Relaxed structures: I41/amd BaCu2O2(101) on F-43m BN(110)

2 cells of BaCu2O2(101) on 7 of BN(110), with [1-1-1] along [1-11]; the film is strained by +3.3% and −4.8% in the plane and +0.6% along its normal. The learned potential PET-MAD placed the film on the substrate, for up to three pairs of terminations. DFT then relaxed up to 6 Å on each side of the interface, with the rest of the substrate held and the rest of the film rigid, and the same atoms of each slab alone.

The interface (77 B, 16 Ba, 32 Cu, 77 N and 32 O atoms), relaxed in r2SCAN+rVV10:
234
Lattice="-5.1061 3.6106 0 -7.6592 -7.2211 0 0 0 48" pbc="T T F"
N -11.489 -4.457 6.822
N -8.936 -4.457 6.822
N -6.383 -4.457 6.822
N -8.936 -0.846 6.822
N -6.383 -0.846 6.822
N -3.83 -0.846 6.822
N -1.277 -0.846 6.822
B -10.213 -3.8 7.041
B -7.66 -3.8 7.041
B -5.107 -3.8 7.041
B -7.66 -0.19 7.041
B -5.107 -0.19 7.041
B -2.554 -0.19 7.041
B -5.107 3.421 7.041
B -8.936 -5.42 8.045
B -6.383 -5.42 8.045
B -8.936 -1.809 8.045
B -6.383 -1.809 8.045
B -3.83 -1.809 8.045
B -6.383 1.801 8.045
B -3.83 1.801 8.045
N -7.66 -6.298 8.063
N -10.213 -2.687 8.063
N -7.66 -2.687 8.063
N -5.106 -2.687 8.063
N -7.659 0.923 8.063
N -5.106 0.923 8.063
N -2.553 0.923 8.063
N -8.936 -4.515 9.37
N -6.383 -4.515 9.37
B -10.212 -3.614 9.386
B -7.659 -3.614 9.386
B -5.106 -3.614 9.386
N -8.936 -0.904 9.37
N -6.383 -0.904 9.37
N -3.83 -0.904 9.37
N -1.277 -0.904 9.37
B -7.659 -0.004 9.386
B -5.106 -0.004 9.386
B -2.553 -0.004 9.386
N -3.83 2.706 9.37
B -5.106 3.607 9.386
N -7.659 -6.319 10.638
B -8.936 -5.416 10.638
B -6.383 -5.416 10.638
N -10.212 -2.708 10.638
N -7.659 -2.708 10.638
N -5.106 -2.708 10.638
B -8.936 -1.805 10.638
B -6.383 -1.805 10.638
B -3.83 -1.805 10.638
N -7.659 0.903 10.638
N -5.106 0.903 10.638
N -2.553 0.903 10.638
B -6.383 1.805 10.638
B -3.83 1.805 10.638
N -8.936 -4.513 11.915
N -6.383 -4.513 11.915
B -10.212 -3.611 11.915
B -7.659 -3.611 11.915
B -5.106 -3.611 11.915
N -8.936 -0.903 11.915
N -6.383 -0.903 11.915
N -3.83 -0.903 11.915
N -1.276 -0.903 11.915
B -7.659 0 11.915
B -5.106 0 11.915
B -2.553 0 11.915
B 0 0 11.915
N -3.83 2.708 11.915
N -7.659 -6.319 13.191
B -8.936 -5.416 13.191
B -6.383 -5.416 13.191
N -10.212 -2.708 13.191
N -7.659 -2.708 13.191
N -5.106 -2.708 13.191
B -8.936 -1.805 13.191
B -6.383 -1.805 13.191
B -3.83 -1.805 13.191
N -7.659 0.903 13.191
N -5.106 0.903 13.191
N -2.553 0.903 13.191
B -6.383 1.805 13.191
B -3.83 1.805 13.191
N -8.936 -4.513 14.468
N -6.383 -4.513 14.468
B -10.212 -3.611 14.468
B -7.659 -3.611 14.468
B -5.106 -3.611 14.468
N -8.936 -0.903 14.468
N -6.383 -0.903 14.468
N -3.83 -0.903 14.468
N -1.276 -0.903 14.468
B -7.659 0 14.468
B -5.106 0 14.468
B -2.553 0 14.468
B 0 0 14.468
N -3.83 2.708 14.468
N -7.659 -6.319 15.744
B -8.936 -5.416 15.744
B -6.383 -5.416 15.744
N -10.212 -2.708 15.744
N -7.659 -2.708 15.744
N -5.106 -2.708 15.744
B -8.936 -1.805 15.744
B -6.383 -1.805 15.744
B -3.83 -1.805 15.744
N -7.659 0.903 15.744
N -5.106 0.903 15.744
N -2.553 0.903 15.744
B -6.383 1.805 15.744
B -3.83 1.805 15.744
N -8.934 -4.517 17.012
N -6.38 -4.518 17.017
B -10.21 -3.617 17.007
B -7.655 -3.619 17.009
B -5.108 -3.621 17.009
N -8.935 -0.907 17.02
N -6.385 -0.907 17.025
N -3.834 -0.906 17.022
N -1.276 -0.907 17.012
B -7.661 -0.008 17.011
B -5.113 -0.009 17.007
B -2.552 -0.009 16.997
N -3.829 2.703 17.013
B -5.103 3.602 17
N -7.652 -6.306 18.305
B -8.931 -5.425 18.328
B -6.377 -5.427 18.348
N -10.207 -2.701 18.325
N -7.658 -2.698 18.334
N -5.107 -2.693 18.334
B -3.834 -1.818 18.319
N -7.664 0.924 18.31
N -5.107 0.909 18.323
N -2.557 0.917 18.298
B -6.384 1.801 18.339
B -3.831 1.799 18.342
B -8.933 -1.816 18.354
B -6.389 -1.808 18.361
B -2.537 -0.161 19.326
B -5.091 3.421 19.328
B -10.206 -3.808 19.359
B -7.66 -3.817 19.365
B -5.109 -3.803 19.379
B -5.128 -0.169 19.376
B -7.676 -0.122 19.417
N -11.482 -4.466 19.567
N -8.935 -4.491 19.565
N -6.384 -4.473 19.575
N -8.937 -0.859 19.573
N -6.393 -0.833 19.596
N -3.827 -0.84 19.598
N -1.27 -0.826 19.554
Cu -3.291 -1.802 21.174
Ba -8.794 -6.219 22.292
Ba -7.593 -1.498 22.379
O -7.425 1.112 22.443
O -8.281 -3.907 22.607
O -3.22 0.895 23.73
O -9.624 -1.002 23.907
Cu -4.587 -0.25 24.096
Cu -4.049 2.457 24.105
Cu -5.219 -2.979 24.215
Cu -11.07 -2.056 24.186
Cu -2.511 -2.085 24.19
Cu -8.468 -3.863 24.385
O -7.371 -6.79 24.529
O -5.95 -1.358 24.619
O -2.376 -1.972 26.024
Ba -8.153 -1.099 26.098
Ba -1.832 0.706 26.059
O -8.739 -3.826 26.193
Cu -5.799 1.383 26.678
Cu -7.046 -4.05 26.806
Ba -11.029 -3.384 27.284
Ba -4.629 -1.577 27.282
O -5.337 -4.281 27.394
O -4.128 1.14 27.374
O -8.172 -6.713 28.578
O -6.895 -1.297 28.578
Cu -8.838 -5.133 29.189
Cu -5.644 -4.222 29.187
Cu -8.195 -2.431 29.187
Cu -1.812 -0.626 29.187
Cu -7.561 0.283 29.189
Cu -4.368 1.194 29.187
O -9.504 -3.554 29.8
O -3.121 -1.748 29.8
O -5.918 -4.14 30.998
O -4.642 1.276 30.998
Ba -11.78 -3.273 31.054
Ba -5.397 -1.467 31.054
Cu -9.352 -0.834 31.675
Cu -2.969 0.972 31.675
Ba -8.2 -3.808 32.305
Ba -6.924 1.608 32.305
O -7.681 -1.137 32.356
O -1.298 0.668 32.356
O -10.477 -3.543 33.558
O -4.095 -1.737 33.558
Cu -6.037 -5.573 34.169
Cu -5.394 -2.871 34.167
Cu -7.95 -1.052 34.167
Cu -4.761 -0.157 34.169
Cu -1.567 0.754 34.167
Cu -4.118 2.545 34.167
O -6.704 -3.994 34.779
O -5.427 1.422 34.779
Ba -8.979 -3.713 36.034
Ba -2.597 -1.907 36.034
O -8.224 -0.97 35.978
O -1.841 0.836 35.978
Cu -7.802 -6.643 36.606
Cu -6.541 -1.226 36.63
Ba -5.357 -4.188 37.287
O -11.226 -3.27 37.254
O -4.871 -1.448 37.297
Ba -4.081 1.208 37.306
O -7.281 -3.97 38.979
O -5.969 1.499 39.041
Cu -11.494 -3.205 39.077
Cu -5.335 -1.394 39.114
Cu -8.697 -5.106 39.202
Cu -7.984 -2.311 39.175
Cu -1.67 -0.504 39.307
Cu -7.343 0.304 39.281
O -8.849 -0.738 39.423
O -2.527 1.084 39.447
Cu -3.388 -1.633 40.533
O -11.573 -3.183 40.861
O -5.166 -1.5 40.95
Ba -5.711 -4.307 41.053
Ba -4.349 1.581 41.129

The strained slab of I41/amd BaCu2O2(101) alone (16 Ba, 32 Cu and 32 O atoms), relaxed in r2SCAN+rVV10:
80
Lattice="-5.1061 3.6106 0 -7.6592 -7.2211 0 0 0 32" pbc="T T F"
Ba -7.888 -1.372 6.577
Ba -1.405 0.9 6.681
O -7.069 1.705 6.728
O -8.369 -3.824 6.788
Cu -3.718 -1.776 7.205
O -9.756 -0.837 8.178
O -3.426 0.958 8.225
Cu -5.481 -2.862 8.382
Cu -4.909 -0.096 8.404
Cu -6.105 -5.505 8.48
Cu -4.264 2.536 8.518
Cu -8.496 -3.778 8.582
Cu -6.9 1.618 8.577
O -6.284 -1.271 8.703
O -7.497 -6.641 8.809
O -8.756 -3.706 10.403
O -2.321 -1.927 10.375
Ba -8.237 -0.972 10.389
Ba -1.853 0.811 10.415
Cu -7.075 -3.925 11.055
Cu -5.768 1.466 11.06
Ba -11.009 -3.268 11.606
Ba -4.598 -1.477 11.637
O -5.382 -4.146 11.695
O -4.085 1.235 11.708
O -8.159 -6.606 12.894
O -6.882 -1.19 12.894
Cu -8.825 -5.026 13.505
Cu -5.631 -4.115 13.503
Cu -8.182 -2.324 13.503
Cu -1.799 -0.519 13.503
Cu -7.548 0.39 13.505
Cu -4.355 1.301 13.503
O -9.491 -3.446 14.116
O -3.108 -1.641 14.116
O -5.905 -4.033 15.314
O -4.628 1.383 15.314
Ba -11.767 -3.165 15.37
Ba -5.384 -1.36 15.37
Cu -9.339 -0.726 15.992
Cu -2.956 1.079 15.992
Ba -8.187 -3.701 16.621
Ba -6.91 1.715 16.621
O -7.668 -1.029 16.672
O -1.285 0.776 16.672
O -10.464 -3.435 17.874
O -4.082 -1.63 17.874
Cu -6.024 -5.466 18.485
Cu -5.381 -2.764 18.483
Cu -7.937 -0.944 18.483
Cu -4.748 -0.05 18.485
Cu -1.554 0.861 18.483
Cu -4.105 2.652 18.483
O -6.691 -3.886 19.095
O -5.414 1.53 19.095
Ba -8.966 -3.605 20.35
Ba -2.583 -1.8 20.35
O -8.211 -0.862 20.294
O -1.828 0.943 20.294
Cu -7.789 -6.535 20.922
Cu -6.528 -1.119 20.946
Ba -5.344 -4.08 21.603
O -11.213 -3.163 21.57
O -4.858 -1.34 21.613
Ba -4.068 1.316 21.622
O -7.268 -3.863 23.295
Cu -11.481 -3.098 23.393
Cu -5.322 -1.287 23.43
O -5.956 1.607 23.357
Cu -8.684 -4.998 23.518
Cu -7.971 -2.203 23.491
Cu -1.657 -0.397 23.623
Cu -7.33 0.411 23.597
O -8.836 -0.631 23.739
O -2.514 1.192 23.763
Cu -3.374 -1.526 24.849
O -11.56 -3.076 25.177
O -5.153 -1.392 25.266
Ba -5.698 -4.199 25.369
Ba -4.336 1.689 25.445
